Relaxed structures from a DFT study of the etch step (*N)2(*NH)SiF + HF(g) → (*N)(*NH)SiF2 + *NH (HF breaking the Si-N back bond (to *N)) on β-Si3N4(0001) with 6.0 OH and 6.0 NH per nm²

They can include metastable forms, forms that only their symmetry keeps from distorting, and reference structures, such as a clean host or a free molecule. Many lattices were held, and may come from another functional. Learned potentials proposed many of the starting structures, and made any amorphous part.

A slab (2 F, 36 H, 60 N, 8 O and 45 Si atoms), relaxed in r2SCAN+rVV10 with the first 60 atoms held:
151
Lattice="13.1581 0 0 -6.5791 11.3953 0 0 0 25" pbc="T T F"
H 10.907 0.976 6
H 6.859 1.361 6
H 1.971 1.461 6
H 4.328 4.775 6
H 0.28 5.159 6
H 8.55 5.26 6
H -2.251 8.573 6
H 6.859 8.958 6
H 1.971 9.058 6
H 4.546 1.866 6.36
H -0.657 2.727 6.36
H 9.269 3.005 6.359
H -2.033 5.664 6.36
H 5.922 6.525 6.36
H 2.689 6.803 6.359
H 4.546 9.463 6.36
H -0.657 10.323 6.36
H -3.89 10.602 6.359
N 8.772 0 7.197
Si 10.487 0.212 7.197
Si 7.731 1.379 7.197
Si 1.52 2.207 7.197
N -0.203 2.392 7.197
N 4.609 2.426 7.197
N 8.752 2.779 7.197
N 2.193 3.798 7.197
Si 3.908 4.011 7.197
Si 1.152 5.177 7.197
Si 8.099 6.006 7.197
N -1.97 6.225 7.197
N 6.376 6.191 7.197
N 2.173 6.577 7.197
N -4.386 7.597 7.197
Si -2.672 7.809 7.197
Si 7.731 8.975 7.197
Si 1.52 9.804 7.197
N -0.203 9.989 7.197
N 4.609 10.023 7.197
N -4.406 10.375 7.197
N 4.386 0 8.649
N 10.985 1.02 8.649
N 1.97 1.372 8.649
N 6.783 1.406 8.649
Si 5.059 1.591 8.649
Si -1.152 2.42 8.649
Si 9.251 3.586 8.649
N -2.193 3.799 8.649
N 4.406 4.818 8.649
N 0.203 5.205 8.649
N 8.549 5.171 8.649
Si -1.52 5.389 8.649
Si 5.427 6.218 8.649
Si 2.672 7.384 8.649
N 4.386 7.597 8.649
N -2.173 8.617 8.649
N 1.97 8.969 8.649
N 6.782 9.003 8.649
Si 5.059 9.188 8.649
Si -1.152 10.017 8.649
Si -3.908 11.183 8.649
Si 10.488 0.199 10.099
Si 7.739 1.39 10.097
Si 1.513 2.215 10.092
N -0.216 2.389 10.104
N 4.619 2.413 10.098
N 8.763 2.789 10.097
N 2.193 3.806 10.118
Si 3.915 3.998 10.097
Si 1.159 5.193 10.097
Si 8.085 6.007 10.098
N -1.965 6.205 10.101
N 6.358 6.189 10.098
N 2.184 6.591 10.097
N -4.384 7.595 10.113
Si -2.664 7.794 10.1
Si 7.741 8.985 10.096
Si 1.5 9.805 10.097
N -0.224 9.994 10.101
N 4.614 10.008 10.098
N -4.398 10.392 10.101
N 2.189 11.393 10.12
N 2 1.408 11.537
N 6.8 1.429 11.55
N 8.522 5.172 11.548
N 1.938 8.969 11.547
N 6.797 8.999 11.538
N 10.975 0.996 11.557
Si 5.078 1.586 11.56
Si -1.16 2.394 11.571
Si 9.246 3.603 11.558
N 10.966 3.79 11.649
N 4.414 4.792 11.55
N 0.217 5.226 11.551
Si -1.509 5.378 11.564
Si 5.415 6.203 11.561
Si 2.669 7.404 11.556
N -2.164 8.588 11.551
Si 5.084 9.18 11.556
Si -1.172 9.999 11.566
Si -3.916 11.203 11.566
N 4.387 0.002 11.662
N 4.386 7.595 11.653
N -0.146 2.365 12.942
N -4.448 10.343 12.935
Si 10.464 0.204 13.006
Si 7.735 1.359 13.011
Si 1.528 2.226 12.979
N 4.571 2.451 12.967
N 8.763 2.732 12.965
Si 3.891 4.026 13.018
Si 1.154 5.162 13.007
Si 8.113 6.014 13.016
N -2.009 6.242 12.974
N 6.406 6.213 12.97
N 2.191 6.527 12.957
Si -2.698 7.827 13.024
Si 7.73 8.96 13.009
Si 1.526 9.804 13.014
N -0.174 10.007 12.971
N 4.561 10.03 12.959
N 8.765 7.595 13.132
N 2.183 11.384 13.146
N 2.187 3.803 13.162
H 9.541 2.679 13.624
H -2.469 5.617 13.643
H 2.961 6.438 13.622
H 6.111 6.941 13.624
H 4.115 9.399 13.625
H -0.485 10.711 13.641
H 4.167 1.821 13.656
H -0.657 2.482 13.816
H -3.922 10.539 13.781
H -0.556 5.933 14.085
F 2.05 1.401 14.246
H 5.264 5.216 14.233
O 10.974 1.084 14.291
O 6.769 1.326 14.33
H 6.071 1.999 14.287
H 8.47 4.246 14.273
O 4.35 4.891 14.323
O 8.635 5.201 14.327
O 0.163 5.294 14.318
H 1.871 8.028 14.254
O -2.226 8.659 14.34
O 6.752 8.902 14.317
H -1.31 8.971 14.268
O 2.056 8.98 14.322
H 6.069 9.59 14.283
H -0.823 4.267 14.978
H 10.513 0.963 15.126
F -1.566 3.703 15.212

A slab (2 F, 36 H, 60 N, 8 O and 45 Si atoms), relaxed in r2SCAN+rVV10 with the first 60 atoms held:
151
Lattice="13.1581 0 0 -6.5791 11.3953 0 0 0 25" pbc="T T F"
H 10.907 0.976 6
H 6.859 1.361 6
H 1.971 1.461 6
H 4.328 4.775 6
H 0.28 5.159 6
H 8.55 5.26 6
H -2.251 8.573 6
H 6.859 8.958 6
H 1.971 9.058 6
H 4.546 1.866 6.36
H -0.657 2.727 6.36
H 9.269 3.005 6.359
H -2.033 5.664 6.36
H 5.922 6.525 6.36
H 2.689 6.803 6.359
H 4.546 9.463 6.36
H -0.657 10.323 6.36
H -3.89 10.602 6.359
N 8.772 0 7.197
Si 10.487 0.212 7.197
Si 7.731 1.379 7.197
Si 1.52 2.207 7.197
N -0.203 2.392 7.197
N 4.609 2.426 7.197
N 8.752 2.779 7.197
N 2.193 3.798 7.197
Si 3.908 4.011 7.197
Si 1.152 5.177 7.197
Si 8.099 6.006 7.197
N -1.97 6.225 7.197
N 6.376 6.191 7.197
N 2.173 6.577 7.197
N -4.386 7.597 7.197
Si -2.672 7.809 7.197
Si 7.731 8.975 7.197
Si 1.52 9.804 7.197
N -0.203 9.989 7.197
N 4.609 10.023 7.197
N -4.406 10.375 7.197
N 4.386 0 8.649
N 10.985 1.02 8.649
N 1.97 1.372 8.649
N 6.783 1.406 8.649
Si 5.059 1.591 8.649
Si -1.152 2.42 8.649
Si 9.251 3.586 8.649
N -2.193 3.799 8.649
N 4.406 4.818 8.649
N 0.203 5.205 8.649
N 8.549 5.171 8.649
Si -1.52 5.389 8.649
Si 5.427 6.218 8.649
Si 2.672 7.384 8.649
N 4.386 7.597 8.649
N -2.173 8.617 8.649
N 1.97 8.969 8.649
N 6.782 9.003 8.649
Si 5.059 9.188 8.649
Si -1.152 10.017 8.649
Si -3.908 11.183 8.649
Si 10.486 0.201 10.098
Si 7.741 1.39 10.095
Si 1.509 2.218 10.089
N -0.218 2.389 10.101
N 4.615 2.413 10.096
N 8.764 2.791 10.098
N 2.193 3.806 10.114
Si 3.912 3.999 10.095
Si 1.16 5.196 10.099
Si 8.087 6.005 10.096
N -1.965 6.204 10.102
N 6.361 6.196 10.096
N 2.189 6.592 10.1
N -4.382 7.594 10.124
Si -2.66 7.793 10.101
Si 7.74 8.981 10.096
Si 1.501 9.805 10.098
N -0.225 9.993 10.101
N 4.621 10.011 10.102
N -4.401 10.389 10.101
N 2.188 11.392 10.108
N 10.961 1.01 11.543
N 1.99 1.402 11.531
N 6.799 1.434 11.545
N 4.418 4.797 11.544
N 8.525 5.169 11.547
N 1.941 8.972 11.547
Si 5.081 1.59 11.557
Si -1.16 2.389 11.57
Si 9.253 3.596 11.563
N 0.221 5.228 11.55
Si -1.498 5.379 11.567
Si 5.411 6.21 11.552
Si 2.664 7.406 11.566
N -2.164 8.592 11.552
N 6.796 8.987 11.553
Si 5.074 9.196 11.572
Si -1.165 10.003 11.568
Si -3.912 11.209 11.557
N 4.388 0.004 11.66
N -2.186 3.791 11.666
N 4.386 7.603 11.667
N -0.135 2.371 12.941
N -4.443 10.349 12.933
Si 10.467 0.232 13.018
Si 7.731 1.358 13.01
Si 1.545 2.233 12.972
N 4.577 2.455 12.963
N 8.755 2.738 12.975
Si 3.894 4.03 13.011
Si 1.144 5.158 13.022
Si 8.12 6.01 13.006
N -2.016 6.242 12.964
N 6.415 6.217 12.958
N 2.177 6.53 12.965
Si -2.68 7.825 13.024
Si 7.755 8.964 12.982
Si 1.541 9.814 13.015
N -0.168 10.011 12.971
N 4.6 10.079 12.957
N 8.763 0 13.112
N 2.2 3.806 13.141
N -4.384 7.594 13.154
H 4.161 1.828 13.647
H 9.522 2.651 13.643
H -2.457 5.62 13.642
H 2.939 6.455 13.64
H 6.074 6.914 13.616
H -0.472 10.723 13.637
H 4.362 9.48 13.743
H -0.567 2.782 13.763
H -3.902 10.546 13.769
F 2.094 1.401 14.223
H 8.444 4.236 14.243
H 5.288 5.182 14.225
O 10.871 1.125 14.318
O 6.752 1.322 14.318
H 6.046 1.986 14.253
O 4.365 4.89 14.317
O 0.187 5.135 14.339
O 8.617 5.19 14.328
H -0.538 5.777 14.277
H 1.849 8.046 14.268
O -2.223 8.662 14.344
H -1.312 8.991 14.268
O 2.05 8.993 14.329
O 6.8 8.962 14.366
H 11.666 0.818 14.794
H 6.475 10.408 14.991
H 7.24 8.476 15.076
F 6.356 11.232 15.468

A slab (2 F, 36 H, 60 N, 8 O and 45 Si atoms), relaxed in r2SCAN+rVV10 with the first 60 atoms held:
151
Lattice="13.1581 0 0 -6.5791 11.3953 0 0 0 25" pbc="T T F"
H 10.907 0.976 6
H 6.859 1.361 6
H 1.971 1.461 6
H 4.328 4.775 6
H 0.28 5.159 6
H 8.55 5.26 6
H -2.251 8.573 6
H 6.859 8.958 6
H 1.971 9.058 6
H 4.546 1.866 6.36
H -0.657 2.727 6.36
H 9.269 3.005 6.359
H -2.033 5.664 6.36
H 5.922 6.525 6.36
H 2.689 6.803 6.359
H 4.546 9.463 6.36
H -0.657 10.323 6.36
H -3.89 10.602 6.359
N 8.772 0 7.197
Si 10.487 0.212 7.197
Si 7.731 1.379 7.197
Si 1.52 2.207 7.197
N -0.203 2.392 7.197
N 4.609 2.426 7.197
N 8.752 2.779 7.197
N 2.193 3.798 7.197
Si 3.908 4.011 7.197
Si 1.152 5.177 7.197
Si 8.099 6.006 7.197
N -1.97 6.225 7.197
N 6.376 6.191 7.197
N 2.173 6.577 7.197
N -4.386 7.597 7.197
Si -2.672 7.809 7.197
Si 7.731 8.975 7.197
Si 1.52 9.804 7.197
N -0.203 9.989 7.197
N 4.609 10.023 7.197
N -4.406 10.375 7.197
N 4.386 0 8.649
N 10.985 1.02 8.649
N 1.97 1.372 8.649
N 6.783 1.406 8.649
Si 5.059 1.591 8.649
Si -1.152 2.42 8.649
Si 9.251 3.586 8.649
N -2.193 3.799 8.649
N 4.406 4.818 8.649
N 0.203 5.205 8.649
N 8.549 5.171 8.649
Si -1.52 5.389 8.649
Si 5.427 6.218 8.649
Si 2.672 7.384 8.649
N 4.386 7.597 8.649
N -2.173 8.617 8.649
N 1.97 8.969 8.649
N 6.782 9.003 8.649
Si 5.059 9.188 8.649
Si -1.152 10.017 8.649
Si -3.908 11.183 8.649
N 8.77 -0.001 10.118
Si 10.489 0.2 10.098
Si 7.742 1.391 10.094
Si 1.515 2.214 10.09
N -0.213 2.386 10.1
N 4.621 2.413 10.099
N 8.765 2.791 10.097
N 2.199 3.804 10.116
Si 3.918 3.998 10.093
Si 1.157 5.186 10.102
Si 8.085 6.006 10.101
N -1.963 6.207 10.101
N 6.358 6.197 10.098
N 2.18 6.59 10.098
N 8.77 7.593 10.112
Si -2.668 7.796 10.099
Si 7.739 8.983 10.097
Si 1.5 9.807 10.096
N -0.225 9.991 10.102
N 4.613 10.009 10.099
N -4.403 10.392 10.099
N 2.001 1.401 11.533
N 6.801 1.421 11.544
N 4.429 4.796 11.546
N -2.2 8.61 11.542
N 1.945 8.976 11.547
N 6.791 8.999 11.54
N 10.981 1.001 11.555
Si 5.082 1.577 11.553
Si -1.155 2.401 11.565
Si 9.25 3.608 11.559
N 0.219 5.191 11.557
N 8.513 5.169 11.552
Si -1.505 5.387 11.572
Si 5.42 6.216 11.562
Si 2.657 7.403 11.559
Si 5.079 9.185 11.56
Si -1.178 9.992 11.564
Si -3.916 11.196 11.564
N 4.386 0 11.662
N -2.188 3.789 11.653
N 4.379 7.599 11.664
N -0.134 2.363 12.935
N -2.003 6.279 12.925
N 2.159 6.527 12.949
N -4.455 10.346 12.937
Si 10.464 0.219 13.002
Si 7.732 1.354 13.005
Si 1.544 2.226 12.971
N 4.588 2.443 12.964
N 8.754 2.729 12.957
Si 3.901 4.01 12.987
Si 1.138 5.15 13.019
Si 8.125 6.008 13.03
N 6.399 6.213 12.985
Si -2.702 7.823 13.019
Si 7.726 8.961 13.011
Si 1.525 9.804 13.012
N -0.173 9.998 12.965
N 4.566 10.045 12.968
N 2.214 3.798 13.142
N 8.755 7.596 13.139
N 2.186 11.385 13.143
H 4.166 1.815 13.645
H 9.529 2.666 13.617
H 6.136 6.986 13.603
H 4.104 9.414 13.625
H 2.878 6.536 13.667
H -0.501 10.676 13.653
H -0.602 2.627 13.795
H -1.902 5.78 13.804
H -3.914 10.529 13.777
F 2.065 1.408 14.246
H 8.403 4.215 14.235
H 5.292 5.267 14.153
O 10.938 1.126 14.3
O 6.77 1.326 14.328
H 6.063 1.989 14.266
O 4.411 4.852 14.317
O 0.15 5.138 14.324
O 8.58 5.164 14.344
O -2.244 8.654 14.345
H -1.31 8.905 14.308
O 6.738 8.905 14.314
O 2.063 9.006 14.336
H 6.047 9.585 14.259
H 1.803 8.073 14.364
H 10.457 0.919 15.108
H 0.658 5.167 15.148
H 3.346 5.322 15.377
F 2.574 5.681 15.827
